Relaxed structures: Fm-3m GeTe(110) on Fd-3m Mg2GeO4(110)

2 cells of GeTe(110) on 1 of Mg2GeO4(110), with [001] along [1-10]; the film is strained by −2.2% and −2.2% in the plane and +3.4% along its normal. The learned potential PET-MAD placed the film on the substrate, for up to three pairs of terminations. DFT then relaxed up to 6 Å on each side of the interface, with the rest of the substrate held and the rest of the film rigid, and the same atoms of each slab alone.

The interface (36 Ge, 28 Mg, 56 O and 22 Te atoms), relaxed in r2SCAN+rVV10:
142
Lattice="5.813 0 0 0 8.2208 0 0 0 57.6" pbc="T T F"
O 2.907 1.043 6.825
O 2.904 5.51 6.913
Mg 2.905 7.395 6.852
Ge 2.905 2.056 8.207
Mg 1.589 5.014 8.227
Mg 4.221 5.012 8.226
O 1.411 7.191 8.228
O 4.403 7.188 8.227
O 1.477 3.071 8.31
O 4.332 3.071 8.312
Ge 0 8.011 8.697
Mg 5.812 3.098 9.604
O 5.811 5.191 9.632
O 2.906 0.982 9.74
Mg 2.905 7.173 9.737
O -0.001 1.071 9.815
O 2.906 5.163 9.785
O 1.418 7.195 11.149
O 4.393 7.195 11.15
Mg 1.488 1.073 11.206
Mg 4.324 1.074 11.207
O 1.438 3.105 11.2
O 4.374 3.105 11.2
Ge 2.906 4.101 11.191
Ge 5.811 6.112 11.174
O 0 1.03 12.642
O 2.907 1.026 12.642
Mg 0 3.083 12.645
O 0 5.136 12.648
O 2.907 5.14 12.648
Mg 2.907 7.193 12.645
Ge 0 0 14.098
Ge 2.907 2.055 14.098
O 1.45 3.085 14.098
O 4.362 3.085 14.098
Mg 1.453 5.138 14.098
Mg 4.36 5.138 14.098
O 1.456 7.191 14.098
O 4.357 7.191 14.098
O 0 5.136 15.549
O 2.907 5.14 15.549
O 0 1.03 15.554
O 2.907 1.026 15.554
Mg 0 3.083 15.552
Mg 2.907 7.193 15.552
Mg 1.453 1.028 17.005
Mg 4.36 1.028 17.005
O 1.45 3.081 17.005
O 4.362 3.081 17.005
Ge 2.907 4.11 17.005
Ge 0 6.166 17.005
O 1.456 7.195 17.005
O 4.357 7.195 17.005
O 0 1.03 18.455
O 2.907 1.026 18.455
Mg 0 3.083 18.458
O 0 5.136 18.461
O 2.907 5.14 18.461
Mg 2.907 7.193 18.458
Ge 0 0 19.911
Ge 2.907 2.055 19.911
O 1.45 3.085 19.911
O 4.362 3.085 19.911
Mg 1.453 5.138 19.911
Mg 4.36 5.138 19.911
O 1.456 7.191 19.911
O 4.357 7.191 19.911
O 0 1.03 21.367
O 2.907 1.026 21.367
Mg 0 3.083 21.364
O 0 5.136 21.362
O 2.907 5.14 21.362
Mg 2.907 7.193 21.364
Mg 1.448 1.027 22.814
Mg 4.362 1.026 22.814
O 1.447 3.083 22.823
O 4.362 3.084 22.828
Ge 2.904 4.103 22.805
Ge 5.812 6.153 22.828
O 1.445 7.187 22.82
O 4.365 7.186 22.822
O 2.904 1.002 24.231
O 2.905 5.148 24.241
O 5.81 1.01 24.291
O 0 5.152 24.308
Mg 2.901 7.181 24.264
Mg 5.81 3.064 24.365
Ge 2.901 2.151 25.592
O 1.47 3.117 25.697
O 4.341 3.109 25.721
Mg 1.49 5.09 25.718
Mg 4.326 5.094 25.7
O 1.432 7.175 25.757
O 4.365 7.174 25.755
Ge 5.803 8.216 25.752
O 2.876 1.089 27.027
O 2.92 5.348 27.104
Mg 2.896 7.346 27.13
Te 0.054 1.236 28.096
Te 0.054 5.045 28.493
Ge 3.241 1.788 28.769
Ge 3.115 4.731 28.825
Ge 0.132 7.341 29.895
Te 2.936 7.461 30.014
Te 4.518 2.921 31.48
Ge 1.408 2.915 31.762
Te 1.463 5.06 33.419
Te 1.446 0.839 33.527
Ge 4.257 1.022 33.557
Ge 4.252 4.875 33.63
Te 4.277 2.917 35.581
Te 4.277 7.027 35.581
Ge 1.325 2.916 35.827
Ge 1.325 7.026 35.827
Te 1.371 0.861 37.754
Te 1.371 4.972 37.754
Ge 4.232 0.861 38.001
Ge 4.232 4.971 38.001
Te 4.277 2.917 39.928
Te 4.277 7.027 39.928
Ge 1.325 2.916 40.175
Ge 1.325 7.026 40.175
Te 1.371 0.861 42.102
Te 1.371 4.972 42.102
Ge 4.232 0.861 42.348
Ge 4.232 4.971 42.348
Te 4.277 2.917 44.275
Te 4.277 7.027 44.275
Ge 1.325 2.916 44.522
Ge 1.325 7.026 44.522
Te 1.378 0.862 46.447
Ge 4.122 0.866 46.406
Te 1.378 4.973 46.447
Ge 4.122 4.976 46.406
Te 4.27 2.919 48.587
Te 4.27 7.029 48.587
Ge 1.27 2.929 48.946
Ge 1.27 7.039 48.946
Ge 4.08 0.865 50.507
Ge 4.08 4.975 50.507
Te 1.389 0.872 50.83
Te 1.389 4.982 50.83

The strained slab of Fm-3m GeTe(110) alone (22 Ge and 22 Te atoms), relaxed in r2SCAN+rVV10:
44
Lattice="5.813 0 0 0 8.2208 0 0 0 35.84" pbc="T T F"
Te 1.542 0.818 7.086
Te 1.543 4.929 7.086
Ge 4.25 0.818 7.379
Ge 4.251 4.928 7.379
Ge 1.417 2.873 9.07
Ge 1.415 6.983 9.069
Te 4.389 2.873 9.242
Te 4.386 6.983 9.242
Te 1.394 0.818 11.36
Te 1.393 4.928 11.36
Ge 4.154 0.817 11.579
Ge 4.153 4.927 11.579
Te 4.26 2.872 13.465
Te 4.26 6.983 13.465
Ge 1.308 2.871 13.712
Ge 1.308 6.982 13.712
Te 1.353 0.817 15.639
Te 1.353 4.928 15.639
Ge 4.215 0.816 15.886
Ge 4.215 4.927 15.886
Te 4.26 2.872 17.813
Te 4.26 6.983 17.813
Ge 1.308 2.871 18.059
Ge 1.308 6.982 18.059
Te 1.353 0.817 19.986
Te 1.353 4.928 19.986
Ge 4.215 0.816 20.233
Ge 4.215 4.927 20.233
Te 4.26 2.872 22.16
Te 4.26 6.983 22.16
Ge 1.308 2.871 22.407
Ge 1.308 6.982 22.407
Te 1.361 0.818 24.332
Ge 4.105 0.822 24.291
Te 1.361 4.928 24.332
Ge 4.105 4.932 24.291
Te 4.253 2.875 26.472
Te 4.253 6.985 26.472
Ge 1.252 2.884 26.831
Ge 1.252 6.995 26.831
Ge 4.063 0.82 28.392
Ge 4.063 4.931 28.392
Te 1.372 0.828 28.715
Te 1.372 4.938 28.715

The interface (36 Ge, 28 Mg, 56 O and 22 Te atoms), relaxed in r2SCAN+rVV10:
142
Lattice="5.813 0 0 0 8.2208 0 0 0 57.6" pbc="T T F"
O 5.525 0.49 6.505
Mg 3.732 8.115 6.577
O 2.497 1.212 6.837
Ge 0.138 8.104 8.039
O 1.515 7.002 8.104
O 4.389 6.987 8.088
Ge 2.799 2.208 8.178
O 4.234 3.234 8.174
O 1.434 3.309 8.229
Mg 4.329 5.1 8.516
Mg 1.44 5.15 8.573
O 0.042 0.932 9.512
Mg 5.754 2.958 9.462
O 2.915 1.078 9.631
Mg 2.935 7.283 9.552
O 5.776 5.124 9.775
O 2.908 5.2 9.804
Mg 1.46 1.031 11.071
Mg 4.362 1.029 11.076
O 1.438 3.066 11.105
O 4.372 3.061 11.098
O 1.457 7.21 11.098
O 4.354 7.224 11.1
Ge 2.903 4.057 11.165
Ge 5.807 6.214 11.168
O 0 1.03 12.563
O 2.907 1.026 12.563
Mg 0 3.083 12.565
O 0 5.136 12.568
O 2.907 5.14 12.568
Mg 2.907 7.193 12.565
Ge 0 0 14.019
Ge 2.907 2.055 14.019
O 1.45 3.085 14.019
O 4.362 3.085 14.019
Mg 1.453 5.138 14.019
Mg 4.36 5.138 14.019
O 1.456 7.191 14.019
O 4.357 7.191 14.019
O 0 1.03 15.475
O 2.907 1.026 15.475
Mg 0 3.083 15.472
O 0 5.136 15.469
O 2.907 5.14 15.469
Mg 2.907 7.193 15.472
Mg 1.453 1.028 16.925
Mg 4.36 1.028 16.925
O 1.45 3.081 16.925
O 4.362 3.081 16.925
Ge 2.907 4.11 16.925
Ge 0 6.166 16.925
O 1.456 7.195 16.925
O 4.357 7.195 16.925
O 0 1.03 18.376
O 2.907 1.026 18.376
Mg 0 3.083 18.378
O 0 5.136 18.381
O 2.907 5.14 18.381
Mg 2.907 7.193 18.378
Ge 0 0 19.832
Ge 2.907 2.055 19.832
O 1.45 3.085 19.832
O 4.362 3.085 19.832
Mg 1.453 5.138 19.832
Mg 4.36 5.138 19.832
O 1.456 7.191 19.832
O 4.357 7.191 19.832
O 0 1.03 21.288
O 2.907 1.026 21.288
Mg 0 3.083 21.285
O 0 5.136 21.282
O 2.907 5.14 21.282
Mg 2.907 7.193 21.285
Mg 1.448 1.024 22.731
Mg 4.36 1.027 22.727
O 1.453 3.084 22.737
Ge 2.909 4.101 22.72
Ge 5.812 6.159 22.743
O 4.363 7.185 22.736
O 4.368 3.088 22.757
O 1.452 7.186 22.763
O 2.901 1.037 24.146
O 5.8 1.02 24.192
O 0.029 5.132 24.213
O 2.919 5.143 24.166
Mg 0.039 3.058 24.284
Mg 2.907 7.22 24.264
Ge 2.95 2.174 25.518
O 1.521 3.147 25.627
Mg 1.516 5.119 25.578
Mg 4.33 5.126 25.589
O 4.384 7.068 25.589
Ge 5.747 8.116 25.563
O 4.408 3.163 25.665
O 1.435 7.144 25.711
O 3.297 1.149 26.902
O 0.163 0.679 27.134
Mg 2.022 7.99 27.536
Ge 4.778 1.94 27.914
Te 2.833 5.344 28.303
Ge 5.326 5.484 29.634
Te 2.239 1.413 29.817
Te 5.033 7.507 31.526
Te 5.052 3.507 31.561
Ge 2.146 7.726 31.692
Ge 2.11 3.408 31.822
Ge 5.04 5.532 33.56
Te 2.082 1.392 33.737
Te 2.116 5.479 33.947
Ge 4.964 1.397 34.086
Te 4.966 3.45 35.91
Te 4.966 7.561 35.91
Ge 2.014 3.45 36.157
Ge 2.014 7.56 36.157
Te 2.059 1.395 38.084
Te 2.059 5.506 38.084
Ge 4.921 1.394 38.33
Ge 4.921 5.505 38.33
Te 4.966 3.45 40.257
Te 4.966 7.561 40.257
Ge 2.014 3.45 40.504
Ge 2.014 7.56 40.504
Te 2.059 1.395 42.431
Te 2.059 5.506 42.431
Ge 4.921 1.394 42.678
Ge 4.921 5.505 42.678
Te 4.966 3.45 44.605
Te 4.966 7.561 44.605
Ge 2.014 3.45 44.851
Ge 2.014 7.56 44.851
Ge 4.811 1.4 46.736
Ge 4.811 5.51 46.736
Te 2.067 1.396 46.777
Te 2.067 5.506 46.777
Te 4.959 3.453 48.916
Te 4.959 7.563 48.916
Ge 1.959 3.462 49.275
Ge 1.959 7.573 49.275
Ge 4.769 1.398 50.837
Ge 4.769 5.509 50.837
Te 2.078 1.406 51.159
Te 2.078 5.516 51.159
